Relaxed surfaces of TlScO2 (Pmmn)

Miller indices refer to the conventional cell with roughly a = 3.3 Å, b = 4.1 Å, c = 10.4 Å. A slab's termination, or an adsorbate's site, needn't be the most stable one. Unless it was free, the lattice is the bulk crystal's, which may come from another functional.

A (001) slab (8 O, 4 Sc and 4 Tl atoms), relaxed in r2SCAN+rVV10:
16
Lattice="3.238 0 0 0 4.0534 0 0 0 32.1653" pbc="T T F"
Tl 2.428 3.04 7.548
O 2.428 1.013 8.862
Sc 0.809 1.013 10.183
O 0.809 3.04 10.592
O 2.428 1.013 11.663
Sc 2.428 3.04 12.072
O 0.809 3.04 13.395
Tl 0.809 1.013 14.707
Tl 2.428 3.04 17.458
O 2.428 1.013 18.77
Sc 0.809 1.013 20.093
O 0.809 3.04 20.503
O 2.428 1.013 21.573
Sc 2.428 3.04 21.982
O 0.809 3.04 23.304
Tl 0.809 1.013 24.617

A (001) slab (12 O, 6 Sc and 6 Tl atoms), relaxed in r2SCAN+rVV10 with the first 8 atoms held:
24
Lattice="3.238 0 0 0 4.0534 0 0 0 42.1882" pbc="T T F"
Tl 2.428 3.04 17.473
O 2.428 1.013 18.811
Sc 0.809 1.013 20.144
O 0.809 3.04 20.565
O 2.428 1.013 21.623
Sc 2.428 3.04 22.044
O 0.809 3.04 23.377
Tl 0.809 1.013 24.715
Tl 2.428 3.04 7.548
O 2.428 1.013 8.862
Sc 0.809 1.013 10.183
O 0.809 3.04 10.592
O 2.428 1.013 11.663
Sc 2.428 3.04 12.072
O 0.809 3.04 13.395
Tl 0.809 1.013 14.707
Tl 2.428 3.04 27.481
O 2.428 1.013 28.793
Sc 0.809 1.013 30.116
O 0.809 3.04 30.525
O 2.428 1.013 31.596
Sc 2.428 3.04 32.005
O 0.809 3.04 33.327
Tl 0.809 1.013 34.64
